Relaxed point defects in Se3In4Te (P3m1)

Each is one defect in a periodic cell, named by the atoms that it adds and removes. Nearby atoms may have rearranged, and its site needn't be the most stable one. Unless it was free, the lattice is the bulk crystal's, which may come from another functional.

One In vacancy (In27Se21Te7, charge +1), loosely relaxed in r2SCAN+rVV10:
55
Lattice="8.2178 7.1168 0 -2.0544 10.6752 0 0 0 16.914" pbc="T T T"
Se 0.001 4.69 0.025
Se 4.126 4.741 0.016
Se 2.058 8.276 0.018
Se 0.018 11.823 0.001
Se 4.124 11.853 0.019
Se 6.194 15.416 0.021
Se 6.143 8.291 0.128
In 2.079 3.52 1.236
In 0.02 7.078 1.234
In 2.078 10.652 1.243
In 4.134 14.226 1.24
In 4.086 7.084 1.296
In -2.021 10.654 1.273
In 6.161 10.682 1.291
In 2.064 3.535 4.035
In 0.031 7.096 4.021
In 2.091 10.656 4.037
In 4.13 14.241 4.032
In 4.105 7.096 4.082
In -2.038 10.643 4.059
In 6.173 10.667 4.068
Se 0.044 9.463 5.246
Se 2.086 13.035 5.24
Se 6.193 13.059 5.24
Se 0.014 2.342 5.253
Se 2.053 5.894 5.277
Se 6.175 5.919 5.285
Se 4.135 9.472 5.293
Se 0.125 11.787 8.135
Se 0.052 4.56 8.176
Se 4.391 11.875 8.159
Se 6.325 15.376 8.155
Se 4.137 4.662 8.348
Se 2.253 8.227 8.273
Se 6.425 8.125 8.766
In 2.301 10.716 9.246
In 0.141 6.946 9.304
In 4.271 14.236 9.409
In 2.066 3.406 9.464
In -1.621 10.447 9.568
In 6.282 10.672 9.641
In 4.177 6.979 9.652
In 2.054 11.019 11.958
In -0.109 7.094 12.06
Te -0.593 9.953 12.216
In 4.192 14.635 12.194
In 1.703 3.383 12.257
In 3.931 7.114 12.41
In 5.857 10.761 12.419
Te 2.03 13.329 13.614
Te 3.64 9.583 13.749
Te 1.782 5.864 13.758
Te 6.319 6.473 13.828
Te 7.75 9.129 13.814
Te 6.075 13.252 13.793

One In vacancy (In27Se21Te7, charge -1), relaxed in r2SCAN+rVV10:
55
Lattice="8.2178 7.1168 0 -2.0544 10.6752 0 0 0 16.914" pbc="T T T"
Se 2.039 8.33 0.044
Se 6.172 8.308 0.026
Se -0.012 11.86 0.02
Se 6.157 15.438 0.024
Se -0.007 4.728 0.054
Se 4.13 4.754 0.053
Se 4.111 11.864 0.07
In 0.002 0.008 1.271
In 2.066 3.552 1.258
In -0.009 7.124 1.254
In 4.114 7.136 1.256
In 2.042 10.694 1.279
In 6.164 10.664 1.287
In 4.128 14.243 1.28
In 0 7.14 4.048
In 4.113 7.111 4.049
In 2.033 3.564 4.05
In 8.214 7.125 4.063
In 2.047 10.67 4.072
In 6.168 10.683 4.079
In 4.094 14.248 4.072
Se 0.003 2.372 5.297
Se 2.051 5.939 5.26
Se 6.168 5.942 5.293
Se -0.009 9.499 5.294
Se 4.117 9.474 5.278
Se 2.028 13.05 5.272
Se 6.17 13.077 5.273
Se 4.119 11.851 8.06
Se 0.005 4.689 8.231
Se 4.156 4.745 8.228
Se 2.021 8.329 8.232
Se 6.349 8.161 8.817
Se -0.2 11.752 8.835
Se 6.195 15.651 8.82
In 2.119 3.628 9.525
In 0.051 7.023 9.509
In 4.022 7.109 9.498
In 2.154 10.715 9.477
In 6.098 10.718 9.476
In 4.123 14.127 9.471
In -2.044 10.671 10.738
In 2.206 10.721 12.234
In 6.076 10.79 12.24
In 4.076 14.094 12.236
In 2.129 3.705 12.288
In 0.082 6.985 12.274
In 3.938 7.084 12.251
Te 0.002 2.072 12.985
Te 6.418 6.085 12.972
Te -0.227 9.649 12.988
Te 4.134 9.447 13.791
Te 2.045 13.049 13.83
Te 6.181 13.08 13.833
Te 2.054 5.935 13.986

One In vacancy (In27Se21Te7, charge -3), relaxed in r2SCAN+rVV10:
55
Lattice="8.2178 7.1168 0 -2.0544 10.6752 0 0 0 16.914" pbc="T T T"
Se -0.018 4.74 -0.001
Se 4.128 4.749 0.013
Se 4.103 11.875 0.07
In 0.005 0.012 1.206
In 2.055 3.554 1.201
In -0.006 7.136 1.191
In 4.135 7.138 1.198
In 2.026 10.691 1.239
In 6.174 10.663 1.254
In 4.147 14.275 1.25
In 2.011 3.547 4.006
In 4.117 7.134 3.995
In 8.194 7.137 4.012
In -0.024 7.153 3.994
In 2.014 10.692 4.039
In 6.148 10.691 4.057
In 4.095 14.26 4.056
Se 2.049 5.946 5.174
Se 4.081 9.49 5.232
Se 2.021 13.066 5.241
Se -0.021 2.366 5.269
Se 6.161 5.967 5.259
Se -0.036 9.508 5.251
Se 6.173 13.08 5.253
Se 4.133 11.832 8.053
Se 0.041 4.665 8.213
Se 4.173 4.762 8.2
Se 1.991 8.295 8.208
Se 6.246 8.207 8.476
Se -0.066 11.81 8.47
Se 6.189 15.493 8.5
In 2.16 3.547 9.449
In 4.065 7.145 9.432
In 6.125 10.647 9.397
In 2.109 10.711 9.395
In 4.162 14.14 9.404
In -0.012 7.02 9.465
In -2.035 10.664 10.661
In 2.062 3.623 12.225
In 0.056 7.084 12.242
In 4.045 7.06 12.203
In 2.093 10.657 12.173
In 6.166 10.707 12.175
In 4.077 14.192 12.18
Te 6.388 6.057 13.233
Te 0.012 2.123 13.267
Te -0.196 9.617 13.284
Te 4.135 9.465 13.682
Te 2.051 13.027 13.716
Te 6.161 13.054 13.714
Te 2.063 5.922 13.839
Se 2.06 8.33 16.912
Se 6.181 8.318 16.875
Se -0.011 11.861 16.87
Se 6.167 15.452 16.862

One Te vacancy (In28Se21Te6, charge +2), relaxed in r2SCAN+rVV10:
55
Lattice="8.2178 7.1168 0 -2.0544 10.6752 0 0 0 16.914" pbc="T T T"
Se 0.003 4.733 0.016
Se 4.116 4.758 0.022
Se 2.055 8.303 0.006
Se 6.173 8.315 0.016
Se -0.015 11.872 0.005
Se 4.097 11.863 0.016
Se 6.168 15.41 0.021
In 2.063 3.56 1.248
In 0.011 7.109 1.246
In 4.119 7.129 1.248
In -2.051 10.674 1.244
In 2.043 10.679 1.238
In 6.161 10.681 1.249
In 4.112 14.233 1.25
In 2.051 3.571 4.038
In -0.007 7.122 4.037
In 4.096 7.132 4.039
In 8.21 7.122 4.031
In 2.037 10.682 4.03
In 6.144 10.687 4.036
In 4.1 14.241 4.036
Se -0.008 2.382 5.244
Se 6.156 5.94 5.248
Se 2.052 5.941 5.261
Se -0.007 9.493 5.256
Se 4.092 9.504 5.257
Se 2.052 13.051 5.253
Se 6.157 13.058 5.254
Se 4.171 4.736 8.215
Se 0.012 4.781 8.18
Se 6.131 8.275 8.173
Se 0.052 11.82 8.167
Se 6.166 15.363 8.229
Se 2.061 8.29 8.265
Se 4.101 11.873 8.269
In 2.066 3.535 9.253
In 6.212 10.646 9.298
In -2.044 10.677 9.262
In 0.015 7.122 9.483
In 4.105 7.087 9.463
In 2.075 10.649 9.484
In 4.128 14.229 9.515
In 2.297 3.713 12.039
In 6.162 17.497 12.05
In 5.9 10.786 12.083
In -0.04 7.129 12.274
In 4.096 7.053 12.252
In 2.051 10.692 12.269
In 4.114 14.244 12.327
Te 1.986 5.858 13.77
Te 6.226 6.011 13.797
Te 4.144 9.436 13.757
Te -0.047 9.575 13.782
Te 6.186 12.947 13.801
Te 1.967 13.079 13.785

One Te vacancy (In28Se21Te6, charge -2), relaxed in r2SCAN+rVV10:
55
Lattice="8.2178 7.1168 0 -2.0544 10.6752 0 0 0 16.914" pbc="T T T"
Se 4.098 4.76 -0.001
Se 6.164 8.31 0.005
In 2.043 3.565 1.217
In -0.01 7.108 1.208
In 4.089 7.133 1.216
In 2.035 10.674 1.19
In 6.152 10.676 1.246
In 4.102 14.231 1.21
In 6.162 17.783 1.214
In 2.021 3.572 4.005
In -0.022 7.118 4.001
In 4.086 7.132 4.01
In 8.202 7.124 4.007
In 2.026 10.687 3.988
In 6.138 10.69 4.038
In 4.09 14.241 3.998
Se -0.017 2.374 5.234
Se 2.036 5.942 5.228
Se 6.15 5.938 5.213
Se -0.013 9.49 5.217
Se 4.069 9.505 5.229
Se 2.027 13.061 5.202
Se 6.144 13.071 5.239
Se 4.015 11.947 8.141
Se -0.079 4.779 8.238
Se 4.09 4.795 8.218
Se 6.101 8.353 8.197
Se -0.014 11.89 8.175
Se 2.03 8.349 8.313
Se 6.155 15.519 8.31
In 4.086 14.269 9.435
In 2.017 3.602 9.491
In -0.033 7.118 9.493
In 4.125 7.15 9.482
In 2.021 10.777 9.475
In 8.176 7.266 9.554
In 6.005 10.748 9.586
In 4.3 14.24 12.221
In 0.152 0.789 12.294
In 1.927 3.014 12.26
In 4.112 6.91 12.271
In 0.022 7.089 12.277
In 2.164 10.681 12.286
In 6.43 10.144 12.366
Te 1.998 5.574 13.598
Te 6.46 6.07 13.572
Te 6.24 12.785 13.632
Te -0.009 9.534 13.652
Te 4.045 9.281 13.78
Te 2.246 13.096 13.751
Se -0.02 4.725 16.905
Se 2.028 8.295 16.883
Se -0.028 11.881 16.884
Se 4.104 11.852 16.908
Se 6.154 15.411 16.897

One Te vacancy (In28Se21Te6, charge +1, atomic moments summing to 0.6 μB), relaxed in r2SCAN+rVV10:
55
Lattice="8.2178 7.1168 0 -2.0544 10.6752 0 0 0 16.914" pbc="T T T"
Se -0.004 4.726 0.028
Se 4.102 4.758 0.025
Se 6.171 8.319 0.038
Se -0.029 11.879 0.017
Se 4.096 11.865 0.015
Se 6.158 15.416 0.02
In 0.003 7.113 1.232
In 4.102 7.132 1.235
In 2.038 10.681 1.225
In 4.103 14.236 1.24
In 2.058 3.562 1.26
In 6.153 10.688 1.26
In 6.163 17.787 1.253
In -0.012 7.122 4.026
In 4.087 7.133 4.032
In 8.204 7.123 4.044
In 2.034 10.685 4.023
In 6.143 10.693 4.049
In 4.094 14.241 4.033
In 2.049 3.566 4.05
Se 6.141 5.94 5.246
Se -0.007 9.491 5.246
Se 4.088 9.502 5.25
Se -0.015 2.381 5.255
Se 2.044 5.943 5.255
Se 2.055 13.046 5.256
Se 6.154 13.07 5.255
Se 4.112 4.699 8.24
Se 0.006 4.767 8.218
Se 2.066 8.3 8.232
Se 6.138 8.261 8.217
Se 0.057 11.815 8.165
Se 6.166 15.425 8.236
Se 4.157 11.843 8.301
In 2.04 3.497 9.372
In 6.226 10.623 9.423
In -2.019 10.699 9.385
In 0.014 7.142 9.459
In 4.084 7.071 9.454
In 2.082 10.653 9.486
In 4.134 14.235 9.471
In 0.038 0.422 12.187
In 1.723 3.363 12.173
In 4.054 6.965 12.231
In -0.091 7.214 12.239
In 4.137 14.244 12.248
In 6.522 10.391 12.262
In 2.155 10.717 12.272
Te 1.906 5.794 13.646
Te 6.319 6.049 13.636
Te 4.226 9.39 13.66
Te -0.054 9.657 13.68
Te 6.178 12.876 13.658
Te 1.929 13.157 13.673
Se 2.043 8.309 16.911

One Te vacancy (In28Se21Te6, charge -1, atomic moments summing to 0.6 μB), relaxed in r2SCAN+rVV10:
55
Lattice="8.2178 7.1168 0 -2.0544 10.6752 0 0 0 16.914" pbc="T T T"
Se 6.16 8.318 0.003
In 2.048 3.566 1.226
In -0.012 7.11 1.209
In 4.095 7.131 1.215
In 8.211 7.113 1.219
In 2.033 10.68 1.193
In 6.147 10.681 1.242
In 4.099 14.235 1.206
In 2.034 3.568 4.021
In -0.023 7.122 4.004
In 4.084 7.131 4.01
In 8.198 7.123 4.013
In 2.025 10.686 3.992
In 6.135 10.688 4.034
In 4.086 14.24 3.997
Se -0.019 2.378 5.235
Se 2.036 5.944 5.231
Se 6.143 5.934 5.216
Se -0.014 9.492 5.221
Se 4.07 9.502 5.229
Se 2.042 13.052 5.221
Se 6.143 13.068 5.232
Se 4.109 4.741 8.237
Se -0.029 4.755 8.25
Se 6.136 8.298 8.207
Se 0.022 11.855 8.186
Se 4.107 11.888 8.243
Se 2.055 8.319 8.292
Se 6.172 15.485 8.285
In 0.005 0.086 9.533
In 2.046 3.546 9.473
In -0.011 7.118 9.478
In 4.128 7.107 9.468
In 2.052 10.724 9.482
In 6.134 10.658 9.537
In 4.125 14.255 9.458
In 4.24 14.272 12.238
In 0.108 0.704 12.286
In 1.807 3.139 12.253
In 4.081 6.929 12.251
In -0.034 7.145 12.257
In 6.446 10.25 12.342
In 2.156 10.704 12.278
Te 1.949 5.668 13.616
Te 6.397 6.087 13.611
Te -0.039 9.599 13.647
Te 4.096 9.324 13.734
Te 6.208 12.832 13.651
Te 2.118 13.134 13.71
Se -0.017 4.724 16.911
Se 4.095 4.76 16.907
Se 2.031 8.299 16.892
Se -0.032 11.882 16.891
Se 4.097 11.858 16.902
Se 6.154 15.417 16.897

One Se vacancy (In28Se20Te7, charge +2), relaxed in r2SCAN+rVV10:
55
Lattice="8.2178 7.1168 0 -2.0544 10.6752 0 0 0 16.914" pbc="T T T"
In 2.061 3.563 1.214
In 0.002 7.125 1.216
In 4.114 7.118 1.207
In 8.214 7.119 1.208
In 2.067 10.674 1.212
In 6.18 10.676 1.221
In 4.111 14.226 1.215
In 2.05 3.57 4.001
In -0.012 7.137 4.006
In 4.101 7.123 3.99
In 8.202 7.124 3.995
In 2.052 10.675 3.997
In 6.175 10.676 4.013
In 4.089 14.228 4.008
Se 0.019 2.369 5.236
Se 2.049 5.949 5.214
Se 6.149 5.931 5.213
Se -0.01 9.515 5.227
Se 4.115 9.49 5.216
Se 2.035 13.037 5.232
Se 6.159 13.054 5.228
Se 2.04 8.342 8.149
Se 4.088 4.689 8.159
Se 0.072 4.782 8.178
Se 6.213 8.285 8.166
Se 4.161 11.817 8.184
Se 6.118 15.436 8.19
In 4.109 7.107 9.341
In -0.023 7.188 9.424
In 6.277 10.666 9.421
In 4.08 14.169 9.431
In 2.067 3.949 9.646
In 7.888 6.917 9.644
In 2.404 10.493 9.602
In 4.097 7.116 12.138
In -0.036 7.127 12.201
In 6.19 10.702 12.198
In 4.101 14.206 12.209
In 0.013 0.03 12.407
In 2.049 3.532 12.412
In 2 10.699 12.364
Te 6.103 5.908 13.686
Te 2.053 6.001 13.692
Te 4.145 9.474 13.653
Te 6.159 13.053 13.704
Te -0.045 2.401 13.81
Te -0.008 9.448 13.786
Te 2.09 13.055 13.798
Se 4.113 4.744 16.9
Se 0.006 4.754 16.904
Se 2.056 8.303 16.9
Se 6.158 8.311 16.896
Se 0.002 11.861 16.911
Se 4.122 11.853 16.905
Se 6.157 15.419 16.903

One Se vacancy (In28Se20Te7, charge -2), relaxed in r2SCAN+rVV10:
55
Lattice="8.2178 7.1168 0 -2.0544 10.6752 0 0 0 16.914" pbc="T T T"
Se 5.942 8.319 0.006
Se 3.909 4.594 0.117
Se 0.067 4.715 0.145
Se 1.991 8.465 0.059
Se 6.178 15.713 0.085
In 1.891 11.122 1.024
In 0.061 0.484 1.143
In 1.945 2.745 1.101
In 3.93 7.068 1.214
In -0.041 7.184 1.186
In 6.154 10.693 1.24
In 4.113 14.381 1.207
In 2.097 3.367 3.879
In 2.194 10.606 3.863
In 0.006 7.115 3.976
In 4.118 7.072 4.003
In -2.021 10.644 3.954
In 6.186 10.578 4.042
In 4.1 14.196 4.005
Se 2.048 5.802 5.104
Se 6.18 5.89 5.227
Se 0.066 9.47 5.211
Se 6.183 13.007 5.199
Se 0.022 2.332 5.293
Se 4.165 9.39 5.315
Se 2.111 12.991 5.265
Se 2.052 8.288 8.237
Se 0.006 11.865 8.24
Se 4.125 11.857 8.245
Se 4.109 4.745 8.257
Se 0.007 4.751 8.259
Se 6.169 8.299 8.271
Se 6.167 15.417 8.256
In 2.063 10.668 9.444
In 2.062 3.555 9.474
In 0.009 7.12 9.481
In 4.108 7.117 9.478
In -2.038 10.676 9.472
In 6.176 10.678 9.48
In 4.114 14.227 9.469
In 2.055 10.687 12.226
In 0.004 0.013 12.252
In 2.054 3.575 12.259
In 0.01 7.126 12.263
In 4.101 7.127 12.257
In 6.171 10.693 12.266
In 4.121 14.235 12.254
Te 6.164 5.933 13.738
Te 0.012 9.518 13.746
Te 4.107 9.509 13.735
Te 2.055 13.047 13.742
Te 0.014 2.375 13.765
Te 2.063 5.942 13.77
Te 6.181 13.068 13.762
Se 4.273 12.021 16.899

One Se vacancy (In28Se20Te7, charge -4), relaxed in r2SCAN+rVV10:
55
Lattice="8.2178 7.1168 0 -2.0544 10.6752 0 0 0 16.914" pbc="T T T"
Se 4.086 4.743 0.044
Se 6.104 15.475 0.004
Se 6.112 8.312 0.097
Se 4.1 11.814 0.094
Se -0.005 4.797 0.188
In 2.032 2.935 0.907
In 1.563 10.927 1.003
In -1.616 10.986 1.005
In 4.047 7.115 1.219
In -0.04 7.223 1.204
In 4.09 14.222 1.194
In 6.149 10.667 1.275
In 2.081 3.473 3.824
In 0.027 0.029 3.913
In 2.097 10.63 3.899
In 4.086 7.137 4.017
In -0.001 7.237 4.005
In 4.052 14.213 3.998
In 6.191 10.62 4.07
Se 2.02 5.918 5.161
Se 6.126 5.908 5.216
Se 6.172 13.071 5.191
Se 0.023 2.404 5.323
Se 4.161 9.45 5.346
Se 2.074 13.039 5.295
Se 0.004 9.51 5.353
Se 0.017 4.73 8.245
Se 4.111 4.711 8.238
Se 2.036 8.259 8.234
Se 6.181 8.264 8.208
Se -0.003 11.836 8.218
Se 4.103 11.835 8.234
Se 6.16 15.378 8.259
In 2.043 10.64 9.446
In 2.065 3.52 9.465
In -0.002 7.086 9.504
In 4.119 7.1 9.451
In -2.045 10.649 9.46
In 6.172 10.636 9.455
In 4.104 14.201 9.485
In 4.123 7.12 12.238
In 2.054 10.708 12.234
In 0.016 0.058 12.251
In 2.045 3.58 12.256
In -0.005 7.167 12.302
In 6.216 10.705 12.254
In 4.144 14.234 12.282
Te 6.195 5.961 13.746
Te 4.125 9.515 13.71
Te 0.034 2.39 13.825
Te 2.067 5.953 13.76
Te 0.014 9.564 13.79
Te 2.057 13.071 13.769
Te 6.188 13.054 13.813
Se 2.041 8.297 16.888

One Se vacancy (In28Se20Te7, charge +1, atomic moments summing to 0.5 μB), relaxed in r2SCAN+rVV10:
55
Lattice="8.2178 7.1168 0 -2.0544 10.6752 0 0 0 16.914" pbc="T T T"
Se 0.001 4.757 0.001
In 2.062 3.567 1.213
In 0.002 7.128 1.226
In 4.114 7.121 1.219
In 8.213 7.124 1.205
In 2.065 10.672 1.21
In 6.177 10.678 1.231
In 4.113 14.226 1.226
In 2.047 3.573 4.001
In -0.01 7.133 4.02
In 4.106 7.126 4.006
In 8.2 7.126 3.994
In 2.058 10.674 3.996
In 6.174 10.678 4.026
In 4.097 14.23 4.022
Se 0.023 2.366 5.237
Se 2.053 5.946 5.222
Se 6.156 5.931 5.223
Se -0.008 9.523 5.219
Se 4.115 9.494 5.228
Se 2.032 13.038 5.223
Se 6.163 13.052 5.241
Se 0.066 4.69 8.245
Se 4.036 4.652 8.24
Se 2.027 8.372 8.228
Se 4.08 11.881 8.249
Se 6.228 8.253 8.252
Se 6.214 15.493 8.269
In 0.032 7.1 9.443
In 4.081 7.09 9.386
In 6.17 10.657 9.42
In 4.123 14.266 9.435
In 2.044 3.406 9.509
In -1.953 10.74 9.52
In 1.949 10.771 9.453
In -0.016 7.106 12.218
In 4.092 7.104 12.156
In 6.179 10.7 12.198
In 4.127 14.227 12.209
In 0.043 0.043 12.335
In 2.046 3.508 12.331
In 1.994 10.716 12.291
Te 4.109 9.483 13.629
Te 2.065 5.943 13.69
Te 6.146 5.938 13.666
Te 6.163 13.049 13.722
Te -0.037 2.398 13.797
Te 0.006 9.456 13.769
Te 2.094 13.067 13.771
Se 4.12 4.748 16.909
Se 2.054 8.298 16.905
Se 6.154 8.318 16.9
Se 0.004 11.866 16.908
Se 4.12 11.857 16.911
Se 6.157 15.42 16.911

One Se vacancy (In28Se20Te7, charge -1, atomic moments summing to 0.6 μB), relaxed in r2SCAN+rVV10:
55
Lattice="8.2178 7.1168 0 -2.0544 10.6752 0 0 0 16.914" pbc="T T T"
Se 6.056 8.27 0.016
Se 2.01 8.429 0.047
Se 3.944 4.577 0.076
Se 0.066 4.674 0.087
Se 6.215 15.638 0.075
In 1.963 2.884 1.123
In 1.884 11.006 1.094
In 0.139 0.368 1.168
In 3.982 7.043 1.19
In -0.001 7.128 1.194
In 6.15 10.668 1.206
In 4.128 14.346 1.197
In 2.063 3.446 3.91
In 2.079 10.688 3.936
In 0.022 0.02 3.979
In -0.001 7.1 3.977
In 4.093 7.074 3.972
In 6.177 10.627 3.999
In 4.108 14.219 3.986
Se 2.045 5.848 5.146
Se 6.172 5.924 5.188
Se 4.108 9.441 5.194
Se 0.026 9.474 5.198
Se 6.167 13.024 5.198
Se -0.006 2.366 5.276
Se 2.089 13.04 5.252
Se 2.057 8.292 8.248
Se 0.008 11.862 8.248
Se 0.008 4.749 8.265
Se 4.117 4.745 8.267
Se 6.158 8.309 8.262
Se 4.131 11.856 8.256
Se 6.168 15.42 8.26
In 0.006 0.006 9.469
In 2.065 3.555 9.479
In 0.01 7.12 9.485
In 4.113 7.117 9.486
In 2.068 10.67 9.458
In 6.181 10.677 9.493
In 4.121 14.226 9.481
In 2.059 10.686 12.236
In -0.002 0.016 12.252
In 2.058 3.572 12.262
In 0.007 7.127 12.268
In 4.106 7.124 12.264
In 6.176 10.691 12.28
In 4.123 14.236 12.266
Te 6.17 5.934 13.747
Te 0.01 9.519 13.742
Te 4.11 9.503 13.743
Te 2.056 13.045 13.746
Te 0.023 2.371 13.769
Te 2.062 5.942 13.766
Te 6.181 13.066 13.77
Se 4.188 11.968 16.909

One Se vacancy (In28Se20Te7, charge -3, atomic moments summing to 0.6 μB), relaxed in r2SCAN+rVV10:
55
Lattice="8.2178 7.1168 0 -2.0544 10.6752 0 0 0 16.914" pbc="T T T"
Se 6.047 8.292 0.047
Se 4.113 11.914 0.031
Se 6.149 15.624 0.039
Se 3.976 4.639 0.075
Se -0.074 4.798 0.129
In 1.861 2.972 1.006
In 1.633 10.949 0.974
In 0.305 0.434 1.076
In 4.004 7.067 1.207
In -0.05 7.218 1.2
In 6.076 10.664 1.241
In 4.108 14.299 1.187
In 2.101 3.437 3.85
In 2.179 10.593 3.851
In -1.957 10.676 3.921
In 4.121 7.116 3.998
In 0.022 7.172 3.992
In 6.185 10.595 4.041
In 4.099 14.211 3.983
Se 2.058 5.865 5.132
Se 6.202 5.915 5.176
Se 2.104 13.02 5.24
Se 6.19 13.033 5.181
Se 0.036 2.369 5.279
Se 4.19 9.41 5.346
Se 0.06 9.483 5.287
Se 0.003 11.853 8.235
Se 4.112 11.855 8.247
Se 0.017 4.742 8.26
Se 4.116 4.735 8.254
Se 2.046 8.277 8.254
Se 6.178 8.287 8.259
Se 6.162 15.403 8.27
In 2.069 3.542 9.475
In 0.002 7.107 9.505
In 4.117 7.111 9.479
In -2.038 10.669 9.479
In 2.055 10.662 9.457
In 6.175 10.671 9.479
In 4.11 14.221 9.495
In 2.056 10.693 12.242
In 0.017 0.025 12.265
In 2.058 3.57 12.265
In 0.002 7.138 12.298
In 4.111 7.113 12.262
In 6.192 10.689 12.274
In 4.13 14.229 12.285
Te 4.115 9.502 13.734
Te 0.031 2.376 13.802
Te 2.065 5.937 13.777
Te 6.182 5.944 13.756
Te 0.018 9.534 13.783
Te 2.056 13.053 13.772
Te 6.181 13.053 13.799
Se 2.029 8.32 16.91

One interstitial In atom (In29Se21Te7, charge +1), relaxed in r2SCAN+rVV10:
57
Lattice="8.2178 7.1168 0 -2.0544 10.6752 0 0 0 16.914" pbc="T T T"
Se -0.003 4.737 0.086
Se 4.091 4.731 0.078
Se 2.05 8.285 0.077
Se 4.104 11.856 0.096
Se 6.165 8.279 0.338
Se -0.025 11.84 0.342
Se 6.154 15.414 0.328
In 2.047 3.636 1.39
In 0.07 7.067 1.383
In 4.03 7.054 1.387
In 2.126 10.611 1.379
In 6.164 10.748 1.383
In 4.023 14.188 1.382
In 6.158 17.768 1.672
In 2.042 3.591 4.168
In 0.019 7.104 4.162
In 4.071 7.088 4.166
In 2.06 10.655 4.152
In 6.156 10.695 4.153
In 4.074 14.224 4.153
In 8.204 7.106 4.396
Se 4.123 9.472 5.34
Se 2.024 13.03 5.345
Se 6.154 13.072 5.341
Se -0.009 2.425 5.404
Se 2.042 5.931 5.428
Se 6.101 5.892 5.418
Se 0.046 9.457 5.414
Se 4.116 11.857 8.007
Se 0.005 4.717 8.114
Se 4.126 4.762 8.126
Se 2.033 8.318 8.124
Se 6.133 8.323 8.075
Se 0.038 11.884 8.072
Se 6.16 15.389 8.087
In 0.01 0.011 9.18
In 2.08 3.562 9.314
In -0.004 7.09 9.302
In 4.099 7.143 9.313
In 2.095 10.708 9.293
In 6.134 10.69 9.292
In 4.113 14.187 9.287
In 0.007 0.034 11.905
In 2.168 3.618 12.074
In -0.013 7.008 12.058
In 4.003 7.222 12.071
In 6.058 10.747 12.065
In 2.166 10.774 12.067
In 4.111 14.116 12.056
Te 0.002 2.442 13.412
Te 6.132 5.924 13.373
Te 0.054 9.483 13.378
Te 2.059 5.948 13.632
Te 4.121 9.516 13.668
Te 2.062 13.068 13.674
Te 6.161 13.073 13.653
In 6.162 17.784 15.328

One interstitial In atom (In29Se21Te7, charge +3), loosely relaxed in r2SCAN+rVV10:
57
Lattice="8.2178 7.1168 0 -2.0544 10.6752 0 0 0 16.914" pbc="T T T"
Se 6.16 15.416 0
In 2.074 10.687 0.712
In 6.18 10.68 1.145
In 2.061 3.558 1.164
In 0.022 7.128 1.152
In 4.119 7.139 1.178
In -2.023 10.675 1.171
In 4.1 14.223 1.17
In 2.076 10.685 3.432
In 6.194 10.755 3.948
In 1.959 3.539 3.966
In 4.079 7.028 3.965
In 0.067 7.059 3.951
In 8.153 7.193 3.958
In 4.206 14.26 3.957
Se 0.147 9.59 4.972
Se 3.984 9.567 4.99
Se 2.07 12.899 4.993
Se 2.06 5.888 5.248
Se 6.167 5.929 5.209
Se 6.213 13.08 5.227
Se -0.049 2.384 5.256
In 2.041 10.699 6.772
Se -0.007 4.746 8.241
Se 4.101 4.795 8.187
Se 6.222 8.289 8.189
Se 6.102 15.388 8.223
Se 2.033 8.465 8.498
Se 0.142 11.78 8.537
Se 3.956 11.754 8.541
In 2.09 3.677 9.495
In -0.113 7.09 9.498
In 4.213 7.137 9.483
In 6.246 10.581 9.512
In 4.028 14.303 9.513
In 6.121 17.7 9.524
In 2.048 10.645 10.119
In 0.007 0.009 12.313
In 2.066 3.551 12.266
In -0.003 7.142 12.27
In 4.105 7.144 12.273
In 6.138 10.654 12.287
In 4.081 14.225 12.295
In 2.039 10.663 12.838
Te 0.015 2.397 13.732
Te 2.053 5.94 13.705
Te 6.156 5.933 13.738
Te 6.161 13.041 13.701
Te -0.136 9.402 13.918
Te 4.227 9.416 13.91
Te 2.042 13.185 13.899
Se 4.212 11.924 16.739
Se 2.073 8.209 16.752
Se -0.079 11.918 16.753
Se 0.015 4.756 16.871
Se 4.109 4.759 16.912
Se 6.181 8.293 16.904

One interstitial In atom (In29Se21Te7, charge -1), loosely relaxed in r2SCAN+rVV10:
57
Lattice="8.2178 7.1168 0 -2.0544 10.6752 0 0 0 16.914" pbc="T T T"
Se 6.074 8.224 0.145
In 4.201 14.272 0.911
In 2.038 10.483 1.046
In -0.182 7.179 1.132
In -2.034 10.574 1.151
In 6.151 10.661 1.236
In 2.051 3.511 1.282
In 3.981 7.005 1.293
In 4.257 14.192 3.642
Se 1.872 12.913 3.719
In 1.287 4.225 3.849
In 2.039 10.226 3.789
In -0.162 6.705 3.948
In -1.916 10.526 3.935
In 6.013 10.519 4.017
In 4.089 6.851 4.101
Se -0.052 2.267 5.132
Se 6.296 5.759 5.113
Se 0.028 9.192 5.167
Se 5.849 12.896 5.235
Se 4.025 9.285 5.255
Se 2.635 5.453 5.746
In 2.065 13.72 6.41
Se 2.101 8.42 8.342
Se 6.189 8.4 8.335
Se 6.206 15.506 8.337
Se 0.064 4.822 8.351
Se 0.044 11.98 8.351
Se 4.202 11.965 8.408
Se 4.206 4.919 8.797
In 0.057 7.215 9.549
In 0.016 0.094 9.558
In 6.255 10.75 9.611
In 2.116 10.783 9.57
In 2.035 3.627 9.688
In 4.147 7.405 9.714
In 4.287 14.298 9.725
In 0.011 0.076 12.333
In 0.028 7.168 12.321
In 2.132 10.747 12.337
In 2.044 3.58 12.435
In 4.127 7.264 12.447
In 6.201 10.72 12.392
In 4.193 14.276 12.461
Te 2.068 5.986 13.825
Te 6.187 6.015 13.842
Te 0.055 9.565 13.756
Te 0.003 2.383 13.905
Te 4.141 9.615 13.931
Te 2.09 13.093 13.852
Te 6.258 13.087 13.882
Se 6.134 15.518 16.526
Se 2.043 8.111 16.758
Se -0.08 4.697 16.882
Se 4.049 4.71 16.862
Se -0.006 11.831 16.893
Se 4.096 11.791 16.856
